Relaxed structures from a DFT study of Hf(NEtMe)4 adsorbed on TiN(111), with a full layer of O in the places of the next N

They can include metastable forms and reference structures, such as a clean host or a free molecule. Learned potentials proposed many of the starting structures, and made any amorphous part.

A slab (C12H32HfN61O38Ti76), relaxed in r2SCAN+rVV10 with the first 76 atoms held:
220
Lattice="13.0203 0 0 -6.5102 11.2759 0 0 0 33" pbc="T T F"
O 1.713 0.198 5
O 6.853 0.791 5
O 11.992 1.385 5
O 4.112 1.978 5
O 9.251 2.572 5
O 1.371 3.165 5
O 6.51 3.759 5
O -1.371 4.352 5
O 3.769 4.946 5
O 8.909 5.539 5
O 1.028 6.133 5
O 6.168 6.726 5
O -1.713 7.319 5
O 3.426 7.913 5
O -4.454 8.506 5
O 0.685 9.1 5
O 5.825 9.693 5
O -2.056 10.287 5
O 3.084 10.88 5
Ti 3.426 0.396 5.95
Ti 8.566 0.989 5.95
Ti 0.685 1.583 5.95
Ti 5.825 2.176 5.95
Ti 10.964 2.769 5.95
Ti 3.084 3.363 5.95
Ti 8.223 3.957 5.95
Ti 0.343 4.55 5.95
Ti 5.482 5.143 5.95
Ti -2.398 5.737 5.95
Ti 2.741 6.33 5.95
Ti 7.881 6.924 5.95
Ti 0 7.517 5.95
Ti 5.14 8.111 5.95
Ti -2.741 8.704 5.95
Ti 2.398 9.298 5.95
Ti -5.482 9.891 5.95
Ti -0.343 10.485 5.95
Ti 4.797 11.078 5.95
N 0 0 7.17
N 5.14 0.594 7.17
N 10.279 1.187 7.17
N 2.398 1.78 7.17
N 7.538 2.374 7.17
N -0.343 2.967 7.17
N 4.797 3.561 7.17
N 9.937 4.154 7.17
N 2.056 4.748 7.17
N 7.195 5.341 7.17
N -0.685 5.935 7.17
N 4.454 6.528 7.17
N -3.426 7.122 7.17
N 1.713 7.715 7.17
N 6.853 8.309 7.17
N -1.028 8.902 7.17
N 4.112 9.495 7.17
N -3.769 10.089 7.17
N 1.371 10.682 7.17
Ti 1.713 0.198 8.389
Ti 6.853 0.791 8.389
Ti 11.992 1.385 8.389
Ti 4.112 1.978 8.389
Ti 9.251 2.572 8.389
Ti 1.371 3.165 8.389
Ti 6.51 3.759 8.389
Ti -1.371 4.352 8.389
Ti 3.769 4.946 8.389
Ti 8.909 5.539 8.389
Ti 1.028 6.133 8.389
Ti 6.168 6.726 8.389
Ti -1.713 7.319 8.389
Ti 3.426 7.913 8.389
Ti -4.454 8.506 8.389
Ti 0.685 9.1 8.389
Ti 5.825 9.693 8.389
Ti -2.056 10.287 8.389
Ti 3.084 10.88 8.389
N 3.427 0.395 9.607
N 8.567 0.988 9.607
N 0.685 1.581 9.606
N 5.824 2.175 9.607
N 10.964 2.768 9.606
N 3.085 3.362 9.606
N 8.224 3.955 9.607
N 0.342 4.548 9.607
N 5.482 5.143 9.607
N -2.398 5.736 9.607
N 2.742 6.33 9.607
N 7.88 6.924 9.607
N 0 7.518 9.607
N 5.14 8.11 9.607
N -2.741 8.703 9.607
N 2.398 9.296 9.607
N -5.482 9.89 9.607
N -0.341 10.484 9.607
N 4.796 11.077 9.608
Ti 5.141 0.59 10.814
Ti 10.28 1.187 10.817
Ti 2.397 1.78 10.812
Ti 7.537 2.371 10.812
Ti -0.343 2.964 10.814
Ti 4.799 3.561 10.816
Ti 9.939 4.152 10.814
Ti 2.055 4.745 10.813
Ti 7.195 5.34 10.813
Ti -0.683 5.936 10.812
Ti 4.455 6.527 10.813
Ti -3.427 7.118 10.813
Ti 1.713 7.713 10.816
Ti 6.852 8.309 10.816
Ti -1.029 8.901 10.815
Ti 4.111 9.494 10.817
Ti -3.768 10.087 10.814
Ti 1.373 10.682 10.816
Ti -6.509 11.273 10.813
N 1.713 0.194 12.054
N 6.853 0.789 12.057
N 11.992 1.385 12.057
N 4.114 1.975 12.054
N 9.254 2.567 12.055
N 1.373 3.162 12.052
N 6.509 3.756 12.056
N -1.372 4.348 12.054
N 3.771 4.942 12.055
N 8.909 5.539 12.053
N 1.028 6.132 12.053
N 6.167 6.723 12.057
N -1.712 7.318 12.056
N 3.428 7.913 12.057
N -4.453 8.505 12.056
N 0.686 9.098 12.058
N 5.826 9.691 12.057
N -2.055 10.283 12.057
N 3.083 10.877 12.058
Ti 3.431 0.39 13.292
Ti 8.571 0.984 13.296
Ti 0.686 1.581 13.285
Ti 5.832 2.171 13.3
Ti 10.972 2.765 13.312
Ti 3.085 3.36 13.296
Ti 8.225 3.953 13.277
Ti 0.347 4.545 13.275
Ti 5.486 5.14 13.303
Ti -2.393 5.733 13.293
Ti 2.744 6.323 13.283
Ti 7.884 6.918 13.295
Ti 0.005 7.511 13.3
Ti 5.142 8.106 13.3
Ti -2.737 8.701 13.297
Ti 2.403 9.292 13.303
Ti -5.481 9.888 13.3
Ti -0.339 10.479 13.298
Ti 4.801 11.073 13.286
O 5.138 0.591 14.229
O 10.281 1.188 14.235
O 2.401 1.776 14.218
O 7.538 2.37 14.227
O -0.34 2.966 14.237
O 4.796 3.556 14.229
O 9.94 4.153 14.217
O 2.056 4.742 14.227
O 7.197 5.338 14.228
O -0.686 5.931 14.228
O 4.455 6.525 14.228
O -3.427 7.116 14.227
O 1.712 7.71 14.231
O 6.855 8.306 14.228
O -1.028 8.896 14.231
O 4.112 9.492 14.232
O -3.771 10.087 14.23
O 1.372 10.679 14.23
O -6.508 11.274 14.229
H 8.924 3.116 16.248
H 1.239 0.898 16.311
H 9.116 5.408 16.305
H 0.745 5.232 16.391
H 2.829 6.534 16.422
H 1.932 3.311 16.477
H -1.73 6.607 16.604
H 11.845 0.269 16.709
H 3.236 2.221 16.929
H 0.469 6.833 17.051
C 2.244 2.572 17.218
C 9.406 3.044 17.229
H -3.098 7.535 17.218
C 1.27 1.417 17.281
H 9.915 2.078 17.256
C 9.627 5.41 17.279
C 0.958 5.868 17.262
N 10.33 4.148 17.444
C 2.462 6.103 17.354
C -2.505 6.632 17.373
H 3.007 5.176 17.54
C 12.087 0.644 17.714
N -0.07 1.811 17.664
H 1.638 0.662 17.998
H 8.606 3.03 17.985
H 8.822 5.473 18.031
H 11.153 0.858 18.237
H 2.324 3.071 18.187
Hf -0.881 3.655 18.245
H 2.7 6.807 18.153
H -2.017 6.702 18.348
H 6.065 11.096 18.255
N 0.35 5.261 18.442
H 0.221 7.107 19.457
C 0.52 6.063 19.638
H 1.559 6.081 19.99
N -1.43 3.258 20.157
H 9.563 3.746 20.15
H -0.1 5.673 20.446
H 0.617 3.04 20.48
H -0.354 0.745 20.578
C 10.313 3.33 20.824
C -0.327 2.86 21.017
H 9.953 2.348 21.16
C -0.365 1.397 21.452
H 10.367 3.975 21.714
H -0.297 3.511 21.905
H 11.758 1.179 22.033
H 0.501 1.16 22.073

The free adsorbate (C12H32HfN4), relaxed in r2SCAN+rVV10:
49
C12H32HfN4
Hf -0.139 0.095 -0.026
C -2.58 -1.829 2.533
C -1.069 -1.628 2.447
N -0.671 -0.344 1.898
C -0.843 0.751 2.834
H -3.057 -1.06 3.143
H -3.021 -1.793 1.534
H -2.819 -2.798 2.976
H -0.653 -2.426 1.822
H -0.625 -1.757 3.447
H -0.585 1.705 2.361
H -1.878 0.851 3.19
H -0.199 0.635 3.718
C 4.006 -0.167 -1.065
C 2.671 0.542 -1.291
N 1.825 0.644 -0.115
C 2.465 1.332 0.99
H 3.861 -1.147 -0.607
H 4.661 0.412 -0.414
H 4.526 -0.304 -2.015
H 2.881 1.55 -1.69
H 2.109 0.015 -2.072
H 3.296 0.763 1.426
H 1.748 1.51 1.796
H 2.864 2.311 0.679
C 1.236 -2.846 -0.425
C -0.081 -2.807 -1.181
N -0.662 -1.478 -1.231
C -1.801 -1.448 -2.13
H 1.142 -2.447 0.591
H 1.994 -2.259 -0.942
H 1.599 -3.871 -0.336
H 0.089 -3.176 -2.205
H -0.795 -3.514 -0.724
H -2.582 -2.16 -1.821
H -1.509 -1.716 -3.156
H -2.245 -0.452 -2.162
C 0.315 3.2 -1.674
C -1.102 2.977 -1.184
N -1.299 1.681 -0.57
C -2.691 1.497 -0.19
H 0.402 4.178 -2.148
H 0.595 2.44 -2.407
H 1.03 3.147 -0.851
H -1.799 3.086 -2.032
H -1.376 3.775 -0.473
H -3.361 1.543 -1.062
H -3.026 2.265 0.524
H -2.844 0.523 0.289

A slab (C12H32HfN61O38Ti76), relaxed in rev-vdW-DF2 with the first 76 atoms held:
220
Lattice="13.0385 0 0 -6.5193 11.2917 0 0 0 33.0462" pbc="T T F"
O 1.715 0.198 5.007
O 6.863 0.792 5.007
O 12.009 1.387 5.007
O 4.118 1.981 5.007
O 9.264 2.576 5.007
O 1.373 3.169 5.007
O 6.519 3.764 5.007
O -1.373 4.358 5.007
O 3.774 4.953 5.007
O 8.921 5.547 5.007
O 1.029 6.142 5.007
O 6.177 6.735 5.007
O -1.715 7.329 5.007
O 3.431 7.924 5.007
O -4.46 8.518 5.007
O 0.686 9.113 5.007
O 5.833 9.707 5.007
O -2.059 10.301 5.007
O 3.088 10.895 5.007
Ti 3.431 0.397 5.958
Ti 8.578 0.99 5.958
Ti 0.686 1.585 5.958
Ti 5.833 2.179 5.958
Ti 10.979 2.773 5.958
Ti 3.088 3.368 5.958
Ti 8.234 3.962 5.958
Ti 0.344 4.556 5.958
Ti 5.49 5.15 5.958
Ti -2.401 5.745 5.958
Ti 2.745 6.339 5.958
Ti 7.892 6.934 5.958
Ti 0 7.527 5.958
Ti 5.147 8.122 5.958
Ti -2.745 8.716 5.958
Ti 2.401 9.311 5.958
Ti -5.49 9.905 5.958
Ti -0.344 10.5 5.958
Ti 4.804 11.094 5.958
N 0 0 7.18
N 5.147 0.595 7.18
N 10.293 1.189 7.18
N 2.401 1.782 7.18
N 7.549 2.377 7.18
N -0.344 2.971 7.18
N 4.804 3.566 7.18
N 9.951 4.16 7.18
N 2.059 4.755 7.18
N 7.205 5.348 7.18
N -0.686 5.943 7.18
N 4.46 6.537 7.18
N -3.431 7.132 7.18
N 1.715 7.726 7.18
N 6.863 8.321 7.18
N -1.029 8.915 7.18
N 4.118 9.508 7.18
N -3.774 10.103 7.18
N 1.373 10.697 7.18
Ti 1.715 0.198 8.401
Ti 6.863 0.792 8.401
Ti 12.009 1.387 8.401
Ti 4.118 1.981 8.401
Ti 9.264 2.576 8.401
Ti 1.373 3.169 8.401
Ti 6.519 3.764 8.401
Ti -1.373 4.358 8.401
Ti 3.774 4.953 8.401
Ti 8.921 5.547 8.401
Ti 1.029 6.142 8.401
Ti 6.177 6.735 8.401
Ti -1.715 7.329 8.401
Ti 3.431 7.924 8.401
Ti -4.46 8.518 8.401
Ti 0.686 9.113 8.401
Ti 5.833 9.707 8.401
Ti -2.059 10.301 8.401
Ti 3.088 10.895 8.401
N 3.422 0.4 9.623
N 8.562 0.987 9.611
N 0.686 1.585 9.622
N 5.832 2.18 9.62
N 10.988 2.773 9.625
N 3.083 3.36 9.624
N 8.24 3.96 9.623
N 0.344 4.545 9.622
N 5.487 5.147 9.623
N -2.401 5.742 9.621
N 2.752 6.355 9.611
N 7.89 6.937 9.624
N -0.002 7.522 9.624
N 5.148 8.123 9.62
N -2.734 8.703 9.61
N 2.408 9.312 9.624
N -5.494 9.912 9.624
N -0.347 10.505 9.624
N 4.812 11.099 9.623
Ti 5.121 0.603 10.835
Ti 10.256 1.186 10.8
Ti 7.542 2.376 10.832
Ti 4.79 3.556 10.842
Ti 9.962 4.155 10.844
Ti 2.073 4.79 10.8
Ti 7.207 5.346 10.815
Ti -0.678 5.917 10.835
Ti 4.466 6.545 10.832
Ti -3.425 7.125 10.835
Ti 1.712 7.731 10.828
Ti 6.859 8.333 10.842
Ti -1.024 8.915 10.83
Ti 4.137 9.524 10.836
Ti -3.752 10.069 10.797
Ti 1.37 10.692 10.835
Ti 0.014 0.037 10.884
Ti 2.365 1.776 10.886
Ti -0.319 2.939 10.889
N 1.744 0.159 12.031
N 11.964 1.381 12.035
N 1.391 3.211 12.037
N 6.856 0.79 12.075
N 4.12 1.979 12.065
N 9.263 2.566 12.07
N 6.52 3.765 12.072
N -1.371 4.359 12.07
N 3.77 4.958 12.064
N 8.921 5.543 12.075
N 1.038 6.139 12.066
N 6.178 6.736 12.075
N -1.715 7.325 12.072
N 3.435 7.929 12.075
N -4.45 8.518 12.066
N 0.687 9.114 12.075
N 5.832 9.7 12.068
N -2.062 10.292 12.069
N 3.081 10.902 12.069
Ti 3.401 0.389 13.227
Ti 11.005 2.742 13.236
Ti 3.054 3.364 13.227
Ti 0.368 4.528 13.242
Ti -5.473 9.931 13.225
Ti 4.819 11.125 13.224
Ti 8.614 0.998 13.345
Ti 5.806 2.169 13.329
Ti 8.247 3.962 13.319
Ti 5.49 5.14 13.313
Ti -2.382 5.721 13.336
Ti 2.735 6.307 13.326
Ti 7.888 6.932 13.311
Ti -0.005 7.522 13.297
Ti -2.766 8.736 13.348
Ti 2.413 9.302 13.32
Ti -0.342 10.508 13.325
Ti 5.16 8.146 13.357
O 4.807 3.568 14.244
O 5.144 0.591 14.256
O 10.303 1.187 14.274
O 7.542 2.373 14.256
O 9.951 4.159 14.257
O 2.06 4.744 14.275
O 7.204 5.345 14.26
O -0.685 5.943 14.251
O 4.462 6.539 14.255
O -3.424 7.128 14.255
O 1.717 7.723 14.255
O 6.865 8.317 14.254
O -1.034 8.912 14.258
O 4.116 9.507 14.257
O -3.781 10.107 14.269
O 1.372 10.699 14.258
O 2.436 1.791 14.421
O -0.355 2.994 14.423
O 6.515 11.266 14.379
Ti 0.693 1.576 14.895
H 0.461 6.519 16.307
H 3.213 0.373 16.396
H 3.616 3.229 16.433
H -1.349 4.827 16.44
H 6.034 2.731 16.512
H 11.586 1.906 16.606
H 2.869 5.884 16.583
H 11.851 0.153 16.739
H -5.587 10.534 16.666
N 0.6 1.328 16.94
C 12.163 1.134 17.135
H 2.553 7.539 17.128
H 4.523 4.544 17.183
C 1.272 0.043 17.348
C 4.192 3.498 17.342
C 0.853 6.231 17.298
C 2.348 6.481 17.345
C 2.789 0.103 17.372
C 5.433 2.607 17.424
H 5.179 1.542 17.519
C -0.988 4.688 17.472
N 0.468 4.846 17.568
H -3.336 10.401 17.632
H -1.308 3.686 17.811
H 0.335 6.883 18.034
H 3.161 0.821 18.12
H -1.505 5.418 18.123
H 11.905 1.177 18.206
Hf 1.327 3.137 18.168
H 6.067 2.89 18.276
H 2.769 6.236 18.333
H -5.63 11.068 18.351
N 3.293 3.441 18.503
H 4.466 4.77 19.662
C 3.931 3.804 19.758
N 0.56 2.851 20.016
H 1.926 1.258 20.096
H 4.671 3.053 20.092
H 12.637 0.251 20.337
H -0.62 4.569 20.273
H 3.178 3.914 20.552
C 1.155 1.729 20.741
C -0.33 3.666 20.825
H -1.255 3.132 21.111
C 0.164 0.653 21.191
H 1.706 2.108 21.628
H -5.823 11.112 21.673
H 0.169 3.985 21.761
H -0.558 1.052 21.917

A slab (C12H32HfN61O38Ti76), relaxed in vdW-DF2 with the first 76 atoms held:
220
Lattice="13.3432 0 0 -6.6716 11.5556 0 0 0 33.8184" pbc="T T F"
O 1.756 0.203 5.124
O 7.023 0.811 5.124
O 12.289 1.419 5.124
O 4.214 2.027 5.124
O 9.48 2.636 5.124
O 1.405 3.243 5.124
O 6.671 3.852 5.124
O -1.405 4.46 5.124
O 3.862 5.069 5.124
O 9.13 5.676 5.124
O 1.054 6.285 5.124
O 6.321 6.893 5.124
O -1.756 7.5 5.124
O 3.511 8.109 5.124
O -4.564 8.717 5.124
O 0.702 9.326 5.124
O 5.97 9.933 5.124
O -2.107 10.542 5.124
O 3.16 11.15 5.124
Ti 3.511 0.406 6.098
Ti 8.778 1.014 6.098
Ti 0.702 1.622 6.098
Ti 5.97 2.23 6.098
Ti 11.236 2.838 6.098
Ti 3.16 3.446 6.098
Ti 8.427 4.055 6.098
Ti 0.351 4.663 6.098
Ti 5.618 5.271 6.098
Ti -2.457 5.879 6.098
Ti 2.809 6.487 6.098
Ti 8.076 7.096 6.098
Ti 0 7.703 6.098
Ti 5.267 8.312 6.098
Ti -2.809 8.92 6.098
Ti 2.458 9.529 6.098
Ti -5.618 10.136 6.098
Ti -0.352 10.745 6.098
Ti 4.916 11.353 6.098
N 0 0 7.348
N 5.268 0.609 7.348
N 10.534 1.216 7.348
N 2.458 1.824 7.348
N 7.725 2.433 7.348
N -0.352 3.041 7.348
N 4.916 3.649 7.348
N 10.183 4.257 7.348
N 2.107 4.866 7.348
N 7.373 5.473 7.348
N -0.702 6.082 7.348
N 4.564 6.69 7.348
N -3.511 7.299 7.348
N 1.756 7.906 7.348
N 7.023 8.515 7.348
N -1.054 9.123 7.348
N 4.214 9.73 7.348
N -3.862 10.339 7.348
N 1.405 10.947 7.348
Ti 1.756 0.203 8.597
Ti 7.023 0.811 8.597
Ti 12.289 1.419 8.597
Ti 4.214 2.027 8.597
Ti 9.48 2.636 8.597
Ti 1.405 3.243 8.597
Ti 6.671 3.852 8.597
Ti -1.405 4.46 8.597
Ti 3.862 5.069 8.597
Ti 9.13 5.676 8.597
Ti 1.054 6.285 8.597
Ti 6.321 6.893 8.597
Ti -1.756 7.5 8.597
Ti 3.511 8.109 8.597
Ti -4.564 8.717 8.597
Ti 0.702 9.326 8.597
Ti 5.97 9.933 8.597
Ti -2.107 10.542 8.597
Ti 3.16 11.15 8.597
N 3.501 0.407 9.847
N 8.759 1.01 9.836
N 0.702 1.624 9.844
N 5.967 2.232 9.845
N 11.242 2.84 9.85
N 3.156 3.439 9.848
N 8.433 4.05 9.85
N 0.353 4.652 9.846
N -2.457 5.877 9.846
N 2.817 6.506 9.837
N -0.004 7.695 9.85
N 5.268 8.313 9.844
N -2.797 8.905 9.835
N -5.623 10.143 9.85
N 4.923 11.36 9.848
N 5.612 5.268 9.85
N 8.075 7.102 9.852
N 2.466 9.532 9.851
N -0.358 10.751 9.851
Ti 10.485 1.215 11.046
Ti 2.126 4.911 11.049
Ti 7.376 5.47 11.049
Ti -3.837 10.294 11.049
Ti 0.02 0.056 11.148
Ti 5.228 0.625 11.082
Ti 7.71 2.43 11.089
Ti 4.896 3.637 11.101
Ti 10.196 4.257 11.102
Ti -0.692 6.042 11.087
Ti 4.575 6.71 11.092
Ti -3.501 7.29 11.093
Ti 1.746 7.92 11.081
Ti 7.013 8.535 11.097
Ti -1.043 9.125 11.085
Ti 4.246 9.752 11.087
Ti 1.398 10.94 11.092
Ti 2.405 1.814 11.155
Ti -0.32 2.997 11.156
N 1.793 0.149 12.298
N 12.226 1.412 12.3
N 4.215 2.025 12.349
N 1.431 3.303 12.303
N 6.67 3.858 12.348
N 3.854 5.076 12.346
N 1.066 6.282 12.346
N -1.753 7.491 12.347
N -4.548 8.722 12.349
N -2.117 10.53 12.349
N 3.152 11.165 12.349
N 7.007 0.811 12.351
N 9.478 2.619 12.352
N -1.405 4.462 12.352
N 9.127 5.67 12.351
N 6.323 6.894 12.351
N 3.518 8.121 12.351
N 0.703 9.326 12.354
N 5.966 9.925 12.352
Ti 3.473 0.411 13.533
Ti 11.275 2.809 13.534
Ti 3.115 3.425 13.534
Ti 0.369 4.62 13.547
Ti -5.611 10.177 13.523
Ti 4.945 11.39 13.521
Ti 8.438 4.064 13.629
Ti 5.621 5.247 13.626
Ti 8.064 7.087 13.599
Ti -0.002 7.702 13.598
Ti 2.458 9.509 13.62
Ti -0.344 10.749 13.621
Ti 8.835 1.023 13.708
Ti 5.935 2.203 13.673
Ti -2.428 5.851 13.684
Ti 2.786 6.431 13.662
Ti 5.274 8.341 13.737
Ti -2.843 8.953 13.721
O 5.264 0.608 14.567
O 10.538 1.216 14.593
O 7.717 2.423 14.564
O 4.924 3.649 14.554
O 10.181 4.265 14.566
O 2.109 4.859 14.592
O 7.369 5.469 14.567
O -0.706 6.082 14.562
O 4.566 6.699 14.566
O -3.498 7.299 14.565
O 1.762 7.9 14.563
O 7.013 8.51 14.563
O -1.07 9.119 14.566
O 4.216 9.724 14.569
O -3.867 10.338 14.588
O 1.408 10.96 14.565
O 0.006 0.003 14.701
O -0.347 3.041 14.74
O 2.461 1.827 14.751
Ti 0.702 1.614 15.275
H 0.545 6.655 16.671
H 3.067 0.225 16.824
H 3.653 3.354 16.811
H 6.057 2.725 16.878
H -1.37 5.088 16.862
H 2.934 5.953 16.982
H 11.992 0.386 17.083
H 11.858 2.147 17.065
H -5.965 10.849 17.177
N 0.532 1.417 17.369
C 12.362 1.307 17.542
H 2.665 7.622 17.471
H 4.625 4.553 17.646
H 5.101 1.507 17.726
C 4.235 3.529 17.724
C 0.914 6.386 17.665
C 2.43 6.583 17.715
C 2.651 0.007 17.808
C 1.12 0.077 17.82
C 5.426 2.548 17.75
C -1.028 4.939 17.89
N 0.457 5.008 17.982
H -3.715 10.547 18.069
H -1.404 3.971 18.238
H 0.429 7.075 18.375
H 3.096 0.693 18.531
H -1.488 5.707 18.525
H 12.103 1.293 18.605
H 6.044 2.698 18.638
Hf 1.294 3.256 18.608
H 2.833 6.361 18.708
H -5.924 11.437 18.833
N 3.314 3.447 18.894
H 4.548 4.676 20.114
C 3.984 3.735 20.177
H 4.688 2.946 20.467
N 0.521 2.958 20.49
H 1.855 1.335 20.666
H -0.648 4.702 20.711
H 12.859 0.356 20.837
H 3.246 3.838 20.974
C 1.079 1.826 21.268
C -0.388 3.809 21.278
H -1.318 3.293 21.543
C 0.044 0.765 21.701
H 1.59 2.214 22.163
H 0.094 4.13 22.213
H -6.127 11.498 22.217
H 12.646 1.185 22.384
